Relaxed structures from a DFT study of these cases:
- tetrakis(dimethylamido)hafnium adsorbed on a full inhibitor layer of aniline (bound by aniline + OH* → C6H6N* + H2O; 2.7 per nm²) on amorphous MoO3 with 4.1 OH per nm² (a model of molybdenum's native oxide)
- the reaction Hf(NMe2)4 → Hf(NMe2)3* + NMe2* (Hf(NMe2)4 = tetrakis(dimethylamido)hafnium) at a full inhibitor layer of aniline (bound by aniline + OH* → C6H6N* + H2O; 2.7 per nm²) on amorphous MoO3 with 4.1 OH per nm² (a model of molybdenum's native oxide)
- the reaction [C6H6N]* + Hf(NMe2)4 → NMe2* + [C6H6N]Hf(NMe2)3 (Hf(NMe2)4 = tetrakis(dimethylamido)hafnium) at a full inhibitor layer of aniline (bound by aniline + OH* → C6H6N* + H2O; 2.7 per nm²) on amorphous MoO3 with 4.1 OH per nm² (a model of molybdenum's native oxide)
- the reaction O-H* + Hf(NMe2)4 → O-Hf(NMe2)3* + HNMe2 (Hf(NMe2)4 = tetrakis(dimethylamido)hafnium) at a full inhibitor layer of aniline (bound by aniline + OH* → C6H6N* + H2O; 2.7 per nm²) on amorphous MoO3 with 4.1 OH per nm² (a model of molybdenum's native oxide)
- tetrakis(dimethylamido)hafnium adsorbed on a full inhibitor layer of aniline (bound by aniline + OH* → C6H6N* + H2O; 2.7 per nm²), less one molecule per cell, on amorphous MoO3 with 4.1 OH per nm² (a model of molybdenum's native oxide)
- the reaction O-H* + Hf(NMe2)4 → O-Hf(NMe2)3* + HNMe2 (Hf(NMe2)4 = tetrakis(dimethylamido)hafnium) at a full inhibitor layer of aniline (bound by aniline + OH* → C6H6N* + H2O; 2.7 per nm²), less one molecule per cell, on amorphous MoO3 with 4.1 OH per nm² (a model of molybdenum's native oxide)
- the reaction [C6H5N]H* + Hf(NMe2)4 → [C6H5N]Hf(NMe2)3* + HNMe2 (Hf(NMe2)4 = tetrakis(dimethylamido)hafnium) at a full inhibitor layer of aniline (bound by aniline + OH* → C6H6N* + H2O; 2.7 per nm²), less one molecule per cell, on amorphous MoO3 with 4.1 OH per nm² (a model of molybdenum's native oxide)

They can include metastable forms and reference structures, such as a clean host or a free molecule. Learned potentials proposed many of the starting structures, and made any amorphous part.

A slab (C18H21Mo24N3O72), relaxed in r2SCAN+rVV10 with the first 43 atoms held:
138
Lattice="13 0 0 -6.5 11.2583 0 0 0 30" pbc="T T F"
O -2.151 4.494 6
O -0.95 9.185 7.229
O 8.567 1.091 7.396
Mo -2.117 4.834 7.626
O -1.539 6.527 7.747
O 6.435 5.624 7.984
O 9.152 5.327 8.115
O -0.499 4.087 8.322
O 10.257 3.019 8.43
O 5.813 8.746 8.506
O 2.169 2.164 8.592
O 3.189 4.625 8.637
Mo -1.074 8.255 8.609
O 0.763 7.199 8.722
Mo 8.963 1.84 8.828
O 2.924 8.847 8.979
O 7.749 3.328 9.081
Mo 7.602 5.463 9.164
O -2.623 8.65 9.317
O 4.824 2.537 9.488
Mo 2.947 3.269 9.6
O 0.022 9.267 9.84
O 9.829 0.616 9.915
O -0.38 1.605 9.937
O 7.693 7.056 9.885
Mo 1.635 8.255 9.87
Mo -0.291 3.282 9.985
O -5.095 9.765 10.029
O 7.378 1.193 10.089
Mo 6.277 8.704 10.109
O -2.503 11.09 10.23
Mo 6.331 2.698 10.397
O 1.331 3.843 10.587
O 6.424 4.612 10.554
O -1.199 6.78 10.633
O 5.244 7.024 10.683
O 5.21 9.742 10.908
Mo -3.538 9.984 10.949
O 9.081 5.018 10.977
O -1.529 3.874 11.064
O 2.178 7.141 11.236
O 3.85 4.557 11.278
O 2.118 9.838 11.312
O 3.012 2.053 11.406
Mo 9.031 0.248 11.619
O 9.092 2.435 11.672
Mo 4.896 5.771 11.902
O -2.713 8.588 11.994
O 5.99 2.467 12.063
Mo 9.662 4.029 12.278
Mo -1.522 7.211 12.257
O -4.12 10.896 12.333
O 7.081 8.312 12.463
O 10.295 0.188 12.712
O 7.536 0.524 12.842
O 0.117 7.743 12.783
O -2.143 5.704 12.932
O 0.802 1.951 12.983
Mo 2.696 1.699 13.078
O 6.104 5.137 13.105
O 3.914 6.69 13.087
Mo 1.97 7.158 13.245
O 4.527 0.791 13.394
O 11.045 3.047 13.543
O 8.55 4.335 13.582
O 3.225 3.098 13.847
Mo 6.195 1.158 13.879
O 1.502 5.741 14.036
Mo -0.549 2.203 14.243
Mo 7.123 8.352 14.197
O 2.218 8.389 14.376
O -1.945 7.835 14.479
O 6.491 2.779 14.647
O -4.419 9.112 14.818
O 2.288 0.717 14.894
Mo 6.755 4.689 14.924
O 7.289 6.66 14.863
O 5.722 9.188 14.874
O 11.989 0.663 14.957
O 6.326 0.1 15.218
H 9.805 0.487 15.402
O 0.113 3.137 15.476
H -1.411 10.695 15.723
O 5.328 4.957 15.75
H 8.688 6.593 15.837
O -2.286 10.229 15.928
Mo -2.411 8.272 16.07
N 3.31 11.006 16.103
O 7.974 4.542 16.209
Mo -4.153 11.029 16.395
H 1.875 5.119 16.472
O -3.547 6.646 16.469
Mo 5.126 10.446 16.519
H 8.459 1.925 16.604
H -0.553 4.907 16.633
O -5.87 10.658 16.703
C 2.2 11.071 16.942
O 10.371 3.439 17.024
O -1.06 7.981 17.005
C 8.086 1.059 17.14
C 1.374 5.462 17.368
H 2.194 8.981 17.445
O -3.782 9.175 17.403
C -0.001 5.337 17.458
O 4.943 9.114 17.532
O 2.818 0.86 17.577
H 11.109 1.476 17.603
Mo 9.545 4.825 17.593
H -4.599 8.708 17.615
C 1.731 9.945 17.621
N 11.604 0.626 17.876
C 7.02 1.178 18.016
H 6.56 2.147 18.17
H 3.169 6.158 18.325
C 2.095 6.043 18.408
C 0.648 10.072 18.475
C -0.674 5.764 18.609
C 6.54 0.052 18.677
N -2.047 5.605 18.723
H -0.757 2.999 18.765
C 12.488 0.87 18.908
O 8.474 4.502 18.857
H 0.269 9.191 18.977
H 5.687 0.138 19.34
C -0.255 2.197 19.293
H 6.429 10.059 19.309
H -2.396 5.994 19.593
C 1.429 6.484 19.55
C -6.355 11.085 19.579
C 0.055 6.347 19.657
C 0.659 2.472 20.293
H 1.985 6.94 20.361
H -0.465 6.685 20.548
C 1.049 0.116 20.588
H 0.866 3.504 20.552
C 1.32 1.434 20.943
H -4.948 10.562 21.1
H 2.043 1.65 21.72

A slab (C18H21Mo24N3O72), relaxed in r2SCAN+rVV10 with the first 43 atoms held:
138
Lattice="13 0 0 -6.5 11.2583 0 0 0 30" pbc="T T F"
O -2.151 4.494 6
O -0.95 9.185 7.229
O 8.567 1.091 7.396
Mo -2.117 4.834 7.626
O -1.539 6.527 7.747
O 6.435 5.624 7.984
O 9.152 5.327 8.115
O -0.499 4.087 8.322
O 10.257 3.019 8.43
O 5.813 8.746 8.506
O 2.169 2.164 8.592
O 3.189 4.625 8.637
Mo -1.074 8.255 8.609
O 0.763 7.199 8.722
Mo 8.963 1.84 8.828
O 2.924 8.847 8.979
O 7.749 3.328 9.081
Mo 7.602 5.463 9.164
O -2.623 8.65 9.317
O 4.824 2.537 9.488
Mo 2.947 3.269 9.6
O 0.022 9.267 9.84
O 9.829 0.616 9.915
O -0.38 1.605 9.937
O 7.693 7.056 9.885
Mo 1.635 8.255 9.87
Mo -0.291 3.282 9.985
O -5.095 9.765 10.029
O 7.378 1.193 10.089
Mo 6.277 8.704 10.109
O -2.503 11.09 10.23
Mo 6.331 2.698 10.397
O 1.331 3.843 10.587
O 6.424 4.612 10.554
O -1.199 6.78 10.633
O 5.244 7.024 10.683
O 5.21 9.742 10.908
Mo -3.538 9.984 10.949
O 9.081 5.018 10.977
O -1.529 3.874 11.064
O 2.178 7.141 11.236
O 3.85 4.557 11.278
O 2.118 9.838 11.312
O 3.014 2.053 11.405
Mo 9.031 0.248 11.619
O 9.093 2.436 11.674
Mo 4.896 5.771 11.902
O -2.713 8.589 11.994
O 5.989 2.468 12.064
Mo 9.662 4.031 12.28
Mo -1.521 7.212 12.256
O -4.12 10.897 12.333
O 7.081 8.313 12.463
O 10.295 0.187 12.712
O 7.536 0.525 12.842
O 0.118 7.745 12.783
O -2.143 5.706 12.93
O 0.804 1.958 12.98
Mo 2.698 1.701 13.077
O 6.103 5.137 13.107
O 3.914 6.69 13.087
Mo 1.97 7.157 13.245
O 4.527 0.791 13.395
O 11.046 3.05 13.543
O 8.549 4.337 13.583
O 3.229 3.1 13.846
Mo 6.195 1.161 13.879
O 1.5 5.737 14.032
Mo -0.545 2.208 14.242
Mo 7.122 8.354 14.197
O 2.217 8.384 14.38
O -1.944 7.84 14.477
O 6.491 2.782 14.648
O -4.42 9.116 14.818
O 2.283 0.721 14.893
Mo 6.756 4.691 14.927
O 7.29 6.662 14.863
O 5.721 9.189 14.875
O 11.997 0.666 14.952
O 6.326 0.103 15.219
H 9.812 0.492 15.384
O 0.116 3.142 15.476
H -1.413 10.702 15.723
O 5.329 4.96 15.754
H 8.69 6.599 15.837
O -2.289 10.237 15.925
Mo -2.41 8.28 16.067
N 3.311 11.018 16.091
O 7.977 4.546 16.21
Mo -4.156 11.033 16.394
H 1.885 5.142 16.473
O -3.545 6.652 16.468
Mo 5.123 10.453 16.517
H 8.479 1.952 16.574
H -0.54 4.906 16.639
O -5.872 10.66 16.705
C 2.2 11.099 16.928
O 10.381 3.451 17.019
O -1.056 7.994 17.001
C 8.098 1.094 17.116
C 1.381 5.491 17.366
H 2.174 9.013 17.446
O -3.781 9.18 17.403
C 0.008 5.351 17.459
O 4.933 9.123 17.531
O 2.815 0.865 17.576
H 11.11 1.486 17.593
Mo 9.552 4.833 17.591
H -4.596 8.713 17.616
C 1.72 9.982 17.614
N 11.602 0.636 17.869
C 7.031 1.23 17.989
H 6.581 2.204 18.136
H 3.169 6.218 18.311
C 2.097 6.09 18.398
C 0.636 10.126 18.465
C -0.67 5.786 18.604
C 6.539 0.114 18.657
H -0.744 3.011 18.741
N -2.04 5.616 18.721
C 12.487 0.882 18.901
O 8.483 4.506 18.856
H 0.247 9.252 18.972
H 5.687 0.212 19.319
C -0.25 2.21 19.277
H 6.415 10.071 19.316
C 1.427 6.539 19.535
H -2.391 6.004 19.591
C 0.055 6.387 19.646
C -6.364 11.098 19.581
C 0.661 2.487 20.279
H 1.979 7.01 20.34
H 0.874 3.519 20.532
H -0.467 6.73 20.533
C 1.036 0.13 20.592
C 1.313 1.449 20.94
H -4.968 10.578 21.112
H 2.033 1.667 21.719

A slab (C24H38HfMo24N6O72), relaxed in r2SCAN+rVV10 with the first 43 atoms held:
165
Lattice="13 0 0 -6.5 11.2583 0 0 0 30" pbc="T T F"
O -2.151 4.494 6
O -0.95 9.185 7.229
O 8.567 1.091 7.396
Mo -2.117 4.834 7.626
O -1.539 6.527 7.747
O 6.435 5.624 7.984
O 9.152 5.327 8.115
O -0.499 4.087 8.322
O 10.257 3.019 8.43
O 5.813 8.746 8.506
O 2.169 2.164 8.592
O 3.189 4.625 8.637
Mo -1.074 8.255 8.609
O 0.763 7.199 8.722
Mo 8.963 1.84 8.828
O 2.924 8.847 8.979
O 7.749 3.328 9.081
Mo 7.602 5.463 9.164
O -2.623 8.65 9.317
O 4.824 2.537 9.488
Mo 2.947 3.269 9.6
O 0.022 9.267 9.84
O 9.829 0.616 9.915
O -0.38 1.605 9.937
O 7.693 7.056 9.885
Mo 1.635 8.255 9.87
Mo -0.291 3.282 9.985
O -5.095 9.765 10.029
O 7.378 1.193 10.089
Mo 6.277 8.704 10.109
O -2.503 11.09 10.23
Mo 6.331 2.698 10.397
O 1.331 3.843 10.587
O 6.424 4.612 10.554
O -1.199 6.78 10.633
O 5.244 7.024 10.683
O 5.21 9.742 10.908
Mo -3.538 9.984 10.949
O 9.081 5.018 10.977
O -1.529 3.874 11.064
O 2.178 7.141 11.236
O 3.85 4.557 11.278
O 2.118 9.838 11.312
O 3.031 2.056 11.456
Mo 9.043 0.245 11.623
O 9.067 2.446 11.731
Mo 4.898 5.772 11.902
O -2.741 8.554 11.949
O 5.995 2.454 12.06
Mo 9.665 4.047 12.292
Mo -1.525 7.202 12.26
O -4.093 10.889 12.349
O 6.85 8.352 12.617
O 10.32 0.166 12.697
O 0.12 7.753 12.772
O 7.55 0.479 12.857
O -2.08 5.654 12.908
Mo 2.793 1.677 13.138
O 0.883 1.971 13.096
O 6.136 5.143 13.062
O 3.909 6.689 13.096
Mo 1.981 7.211 13.232
O 4.604 0.771 13.444
O 11.134 3.006 13.409
O 8.611 4.421 13.643
Mo 6.276 1.166 13.93
O 3.32 3.084 13.895
O 1.518 5.854 14.123
Mo -0.514 2.256 14.262
O -2.048 7.78 14.342
Mo 6.969 8.379 14.342
O 2.257 8.522 14.279
O 6.668 2.814 14.578
O -4.512 9.102 14.796
Mo 6.737 4.731 14.923
O 7.086 6.67 14.925
O 2.401 0.684 14.957
O 12.041 0.725 14.992
O 5.613 9.237 15.176
O 6.425 0.183 15.319
H 2.986 10.018 15.375
O 0.04 3.244 15.548
O 5.201 4.81 15.565
H -1.371 10.552 15.732
O 10.165 3.426 15.864
O -2.218 10.069 15.912
Mo -2.362 8.047 16.014
N 3.282 10.577 16.178
Mo -4.052 10.892 16.4
H 4.877 2.345 16.497
O 7.723 4.599 16.47
O -3.35 6.505 16.479
O -0.883 7.765 16.744
H 1.342 8.832 16.733
O -5.757 10.561 16.728
Mo 5.183 10.646 16.657
H -0.592 4.448 16.822
H -0.61 1.797 17.007
Mo 9.904 4.662 16.97
H 6.523 2.083 17.115
C 2.32 10.697 17.181
H 5.576 6.322 17.283
O -3.687 8.981 17.345
C 5.484 2.268 17.415
C 1.367 9.69 17.394
H 3.443 3.965 17.533
N -1.248 4.876 17.489
N 11.95 1.101 17.608
H 1.319 5.421 17.608
H 6.461 7.823 17.607
H -4.477 8.473 17.568
O 2.898 0.656 17.657
H 9.545 1.348 17.848
C 8.832 0.554 18.031
H 5.144 1.383 17.962
C 5.904 6.996 18.076
O 5.025 9.837 18.116
N 5.377 3.477 18.199
H 0.643 2.907 18.42
C 4.006 3.843 18.47
O 9.205 4.1 18.52
C -0.63 5.576 18.509
C 0.758 5.781 18.465
H 5.01 7.448 18.524
C 0.478 9.794 18.452
H -0.24 9.002 18.617
Hf 7.117 4.359 18.745
C 12.163 1.433 18.934
H 3.965 4.786 19.021
C 7.937 0.646 19.087
H 3.489 3.073 19.062
N 6.696 6.302 19.069
C 0.081 2.456 19.231
C 0.51 10.893 19.307
H 2.455 6.643 19.436
C 1.387 6.465 19.488
H -2.442 5.92 19.627
C -1.37 6.078 19.587
H 7.96 1.517 19.734
H 10.768 0.02 19.775
H 7.638 8.015 19.879
C 11.473 0.81 19.987
H -0.19 10.961 20.132
C 7.028 7.152 20.191
C 0.286 2.863 20.535
C -0.724 6.751 20.612
C 0.653 6.947 20.57
H 0.992 3.659 20.741
N 7.352 3.754 20.685
H 6.124 7.561 20.663
H 9.453 3.75 20.821
H 7.587 6.589 20.94
H 5.268 3.593 20.955
C 11.688 1.229 21.29
C 8.574 3.57 21.44
H -1.301 7.131 21.446
H 1.15 7.49 21.364
C 6.197 3.438 21.505
C -0.416 2.255 21.574
H 6.217 2.389 21.839
H 8.648 2.543 21.834
H 11.141 0.751 22.095
H 8.613 4.244 22.309
H 6.168 4.065 22.409
H -0.26 2.576 22.596

A slab (C26H45HfMo24N7O72), relaxed in r2SCAN+rVV10 with the first 43 atoms held:
175
Lattice="13 0 0 -6.5 11.2583 0 0 0 30" pbc="T T F"
O -2.151 4.494 6
O -0.95 9.185 7.229
O 8.567 1.091 7.396
Mo -2.117 4.834 7.626
O -1.539 6.527 7.747
O 6.435 5.624 7.984
O 9.152 5.327 8.115
O -0.499 4.087 8.322
O 10.257 3.019 8.43
O 5.813 8.746 8.506
O 2.169 2.164 8.592
O 3.189 4.625 8.637
Mo -1.074 8.255 8.609
O 0.763 7.199 8.722
Mo 8.963 1.84 8.828
O 2.924 8.847 8.979
O 7.749 3.328 9.081
Mo 7.602 5.463 9.164
O -2.623 8.65 9.317
O 4.824 2.537 9.488
Mo 2.947 3.269 9.6
O 0.022 9.267 9.84
O 9.829 0.616 9.915
O -0.38 1.605 9.937
O 7.693 7.056 9.885
Mo 1.635 8.255 9.87
Mo -0.291 3.282 9.985
O -5.095 9.765 10.029
O 7.378 1.193 10.089
Mo 6.277 8.704 10.109
O -2.503 11.09 10.23
Mo 6.331 2.698 10.397
O 1.331 3.843 10.587
O 6.424 4.612 10.554
O -1.199 6.78 10.633
O 5.244 7.024 10.683
O 5.21 9.742 10.908
Mo -3.538 9.984 10.949
O 9.081 5.018 10.977
O -1.529 3.874 11.064
O 2.178 7.141 11.236
O 3.85 4.557 11.278
O 2.118 9.838 11.312
O 3.012 2.059 11.407
Mo 9.038 0.246 11.625
O 9.109 2.435 11.663
Mo 4.884 5.779 11.909
O -2.721 8.58 11.995
O 5.987 2.446 12.061
Mo 9.672 4.027 12.27
Mo -1.521 7.207 12.255
O -4.118 10.888 12.34
O 7.074 8.331 12.511
O 10.309 0.18 12.713
O 0.114 7.755 12.767
O 7.569 0.549 12.86
O -2.137 5.697 12.936
O 0.798 1.892 12.984
Mo 2.713 1.701 13.076
O 6.09 5.156 13.091
O 3.901 6.704 13.105
Mo 1.979 7.191 13.25
O 4.491 0.824 13.42
O 11.06 3.017 13.544
O 8.557 4.327 13.575
Mo 6.196 1.162 13.88
O 3.16 3.123 13.852
O 1.486 5.807 14.086
Mo -0.534 2.179 14.242
Mo 7.144 8.35 14.239
O 2.212 8.459 14.345
O -1.914 7.838 14.471
O 6.498 2.731 14.665
O -4.397 9.13 14.837
Mo 6.774 4.719 14.912
O 7.348 6.672 14.903
O 12.035 0.637 14.99
O 2.282 0.725 14.964
O 5.736 9.161 14.978
O 6.277 0.023 15.178
H 9.896 0.413 15.332
O 0.154 3.134 15.45
H -1.389 10.686 15.669
O 5.4 4.942 15.83
H 8.813 6.516 15.833
O -2.27 10.213 15.961
Mo -2.353 8.258 16.07
N 3.366 10.999 16.098
O 8.128 4.463 16.219
H 8.527 1.965 16.283
Mo -4.122 10.993 16.414
O -3.424 6.571 16.463
Mo 5.171 10.425 16.549
H 1.972 5.334 16.621
H -0.39 4.758 16.728
O 10.536 3.346 16.831
O -5.836 10.574 16.776
C 8.125 1.173 16.905
C 2.231 11.167 16.884
O -0.98 8.005 16.987
H 11.268 1.548 17.436
Mo 9.608 4.644 17.425
H -4.627 8.632 17.447
O -3.772 9.076 17.416
C 0.039 5.36 17.518
C 1.382 5.689 17.458
O 2.857 0.776 17.643
H 2.155 9.146 17.612
C 7.015 1.404 17.7
H 6.555 2.386 17.697
O 4.882 9.182 17.653
C 1.709 10.131 17.663
N 11.682 0.703 17.83
H -0.421 3.102 18.314
C 1.953 6.488 18.446
H 3.002 6.758 18.388
C 0.583 10.367 18.435
C 6.483 0.369 18.461
C -0.77 5.8 18.581
N -2.11 5.439 18.66
C -0.415 1.021 18.823
H 7.085 6.282 18.841
O 8.59 4.267 18.853
H 5.583 0.532 19.043
C -0.031 2.361 18.998
H -3.737 7.162 19.028
H 0.15 9.546 18.994
H 6.999 8.039 19.123
H 8.937 2.088 19.39
C -0.188 6.639 19.547
C 1.158 6.966 19.484
C 7.304 7.078 19.552
H 6.319 10.273 19.564
C 0.12 0.049 19.685
N 8.739 7.069 19.899
H 10.171 0.952 19.977
C 0.877 2.718 19.979
H 6.636 4.249 19.989
H 1.192 3.755 20.05
H -4.14 9.178 20.104
H 1.586 7.619 20.238
C 9.484 1.756 20.265
H -0.818 7.038 20.335
Hf 9.769 4.929 20.51
H 6.717 6.907 20.455
C 1.008 0.424 20.682
C -3.921 8.274 20.678
C 1.401 1.752 20.833
N 10.207 2.843 20.889
H -2.861 8.258 20.931
H 8.767 1.325 20.982
C 6.731 3.948 21.028
H 6.623 2.853 21.072
H -5.093 10.928 21.351
H 2.117 2.025 21.599
H 5.9 4.373 21.608
N 7.999 4.36 21.584
H -4.504 8.284 21.599
H 11.693 1.609 21.685
H -0.334 4.897 21.665
C 10.957 2.35 22.02
N -2.225 5.71 22.143
C -0.819 5.503 22.435
H -1.524 3.149 22.54
H -0.269 6.454 22.489
H 10.285 1.842 22.728
C 8.081 3.963 22.972
H 9.094 6.614 23.033
H 7.899 2.881 23.072
C -2.832 6.5 23.195
H -2.39 7.506 23.259
H 9.06 4.183 23.392
H -0.685 4.998 23.404
H 7.313 4.468 23.576
H -2.694 6.028 24.18

A slab (C24H38HfMo24N6O72), relaxed in r2SCAN+rVV10 with the first 43 atoms held:
165
Lattice="13 0 0 -6.5 11.2583 0 0 0 30" pbc="T T F"
O -2.151 4.494 6
O -0.95 9.185 7.229
O 8.567 1.091 7.396
Mo -2.117 4.834 7.626
O -1.539 6.527 7.747
O 6.435 5.624 7.984
O 9.152 5.327 8.115
O -0.499 4.087 8.322
O 10.257 3.019 8.43
O 5.813 8.746 8.506
O 2.169 2.164 8.592
O 3.189 4.625 8.637
Mo -1.074 8.255 8.609
O 0.763 7.199 8.722
Mo 8.963 1.84 8.828
O 2.924 8.847 8.979
O 7.749 3.328 9.081
Mo 7.602 5.463 9.164
O -2.623 8.65 9.317
O 4.824 2.537 9.488
Mo 2.947 3.269 9.6
O 0.022 9.267 9.84
O 9.829 0.616 9.915
O -0.38 1.605 9.937
O 7.693 7.056 9.885
Mo 1.635 8.255 9.87
Mo -0.291 3.282 9.985
O -5.095 9.765 10.029
O 7.378 1.193 10.089
Mo 6.277 8.704 10.109
O -2.503 11.09 10.23
Mo 6.331 2.698 10.397
O 1.331 3.843 10.587
O 6.424 4.612 10.554
O -1.199 6.78 10.633
O 5.244 7.024 10.683
O 5.21 9.742 10.908
Mo -3.538 9.984 10.949
O 9.081 5.018 10.977
O -1.529 3.874 11.064
O 2.178 7.141 11.236
O 3.85 4.557 11.278
O 2.118 9.838 11.312
O 3.014 2.054 11.404
Mo 9.03 0.249 11.619
O 9.094 2.436 11.674
Mo 4.894 5.773 11.903
O -2.716 8.587 11.992
O 5.987 2.466 12.063
Mo 9.661 4.03 12.281
Mo -1.523 7.211 12.256
O -4.123 10.896 12.333
O 7.066 8.315 12.474
O 10.291 0.187 12.717
O 7.536 0.528 12.844
O 0.116 7.742 12.782
O -2.146 5.705 12.931
O 0.803 1.958 12.973
Mo 2.695 1.697 13.074
O 6.105 5.146 13.103
O 3.912 6.693 13.089
Mo 1.971 7.161 13.246
O 4.52 0.785 13.389
O 11.051 3.051 13.54
O 8.547 4.332 13.586
O 3.227 3.092 13.849
Mo 6.187 1.16 13.875
O 1.502 5.748 14.045
Mo -0.539 2.213 14.241
Mo 7.117 8.351 14.207
O 2.216 8.397 14.374
O -1.945 7.846 14.471
O 6.47 2.78 14.648
O -4.428 9.127 14.811
O 2.271 0.719 14.902
O 12.015 0.665 14.948
Mo 6.748 4.689 14.93
O 7.302 6.663 14.867
O 5.712 9.178 14.904
O 6.312 0.096 15.211
H 9.842 0.46 15.314
O 0.136 3.147 15.469
H -1.42 10.707 15.716
O 5.321 4.976 15.754
H 8.723 6.572 15.837
O -2.293 10.236 15.926
Mo -2.393 8.28 16.067
N 3.317 11.021 16.057
O 7.961 4.546 16.211
H 8.552 2.011 16.431
Mo -4.165 11.021 16.394
O -3.506 6.627 16.46
Mo 5.118 10.442 16.514
H 1.934 5.29 16.566
H -0.454 4.814 16.73
O -5.879 10.638 16.722
O 10.457 3.485 16.822
C 2.203 11.17 16.878
C 8.137 1.189 17.004
O -1.024 8.01 16.984
C 1.38 5.653 17.424
O -3.783 9.157 17.391
H 11.149 1.523 17.479
Mo 9.639 4.806 17.536
C 0.028 5.379 17.517
H 2.099 9.109 17.479
O 2.811 0.842 17.585
H -4.598 8.684 17.596
O 4.891 9.156 17.575
C 1.676 10.099 17.602
N 11.599 0.675 17.822
C 7.06 1.394 17.851
H 6.642 2.389 17.952
H 3.065 6.634 18.332
C 2.008 6.405 18.413
C 0.581 10.31 18.425
H -0.609 3.074 18.457
C 6.521 0.323 18.555
C -0.723 5.827 18.618
N -2.081 5.533 18.706
C -0.506 0.966 18.833
O 8.548 4.362 18.834
H 0.152 9.469 18.955
C -0.173 2.306 19.084
H 5.658 0.474 19.192
H 6.323 10.181 19.432
H 9.523 2.161 19.538
C 1.268 6.881 19.494
H 7.139 7.306 19.539
H -4.088 7.484 19.472
C -0.084 6.599 19.603
C -6.413 11.217 19.61
C 0.747 2.632 20.063
H 1.02 3.671 20.21
C 8.051 7.415 20.152
H 1.75 7.484 20.256
H -0.666 6.957 20.442
C 0.99 0.3 20.604
C 9.481 1.974 20.611
Hf 9.741 5.08 20.611
H 7.993 8.386 20.667
H 8.544 1.436 20.811
C 1.332 1.63 20.833
H 10.313 1.303 20.87
N 8.225 6.322 21.081
H -5.057 10.777 21.204
N 9.554 3.209 21.371
H 2.057 1.882 21.597
H 6.186 6.09 21.578
H -0.814 3.988 21.974
N -1.964 5.749 22.062
C 7.167 6.228 22.056
H 0.136 5.464 22.221
C -0.814 4.963 22.467
H -2.876 7.585 22.494
H -1.1 7.617 22.578
H 7.339 5.379 22.72
H 7.107 7.136 22.674
C 9.521 2.937 22.795
C -1.996 7.006 22.777
H 10.347 2.274 23.093
H 8.584 2.437 23.08
H 9.605 3.861 23.368
H -0.817 4.792 23.554
H -2.025 6.844 23.865
